Relaxed structures: BN on BiOBr

In the stack, the two sheets are strained by up to about 3% to share a cell.

The stack (B17Bi12Br12N17O12), relaxed in r2SCAN+rVV10:
70
Lattice="8.8689 0 0 3.6534 10.338 0 0 0 23.125" pbc="T T F"
Br 4.434 0 7.004
Br 8 1.723 7.004
Br 2.696 3.446 7.003
Br 6.261 5.169 7.003
Br 9.826 6.892 7.004
Br 4.523 8.615 7.004
Bi 1.783 0.862 8.596
Bi 5.348 2.585 8.596
Bi 8.913 4.308 8.596
Bi 3.609 6.03 8.596
Bi 7.175 7.754 8.596
Bi 10.74 9.476 8.596
O 0 0 9.834
O 3.565 1.723 9.834
O 7.131 3.446 9.833
O 1.827 5.169 9.834
O 5.392 6.892 9.834
O 8.957 8.615 9.834
O 6.217 0.861 9.864
O 0.914 2.585 9.864
O 4.478 4.308 9.864
O 8.043 6.031 9.864
O 2.74 7.754 9.864
O 6.305 9.476 9.864
Bi 4.434 0 11.102
Bi 7.999 1.723 11.102
Bi 2.696 3.446 11.102
Bi 6.262 5.169 11.102
Bi 9.827 6.892 11.103
Bi 4.523 8.615 11.102
Br 1.782 0.861 12.692
Br 5.349 2.583 12.69
Br 8.914 4.309 12.689
Br 3.609 6.032 12.691
Br 7.174 7.753 12.691
Br 10.739 9.476 12.691
B 0.314 0.172 16.125
N 5.421 0.371 16.118
B 6.79 0.78 16.122
N 3.027 0.979 16.128
B 4.396 1.389 16.127
N 0.633 1.587 16.126
B 2.002 1.996 16.121
N 7.109 2.195 16.119
B 8.478 2.606 16.128
N 4.714 2.803 16.139
B 6.083 3.212 16.122
N 2.321 3.411 16.113
B 3.691 3.821 16.128
N 8.797 4.019 16.143
B 10.164 4.429 16.124
N 6.403 4.627 16.114
B 7.773 5.037 16.125
N 4.01 5.235 16.135
B 5.377 5.645 16.124
N 10.485 5.843 16.12
B 2.985 6.253 16.124
N 8.091 6.451 16.125
B 9.46 6.862 16.123
N 5.698 7.059 16.125
B 7.066 7.47 16.124
N 3.304 7.668 16.124
B 4.673 8.077 16.123
N 9.779 8.276 16.123
B 11.148 8.686 16.125
N 7.386 8.885 16.13
B 8.755 9.294 16.123
N 4.993 9.492 16.119
B 6.361 9.902 16.124
N 11.468 10.101 16.134
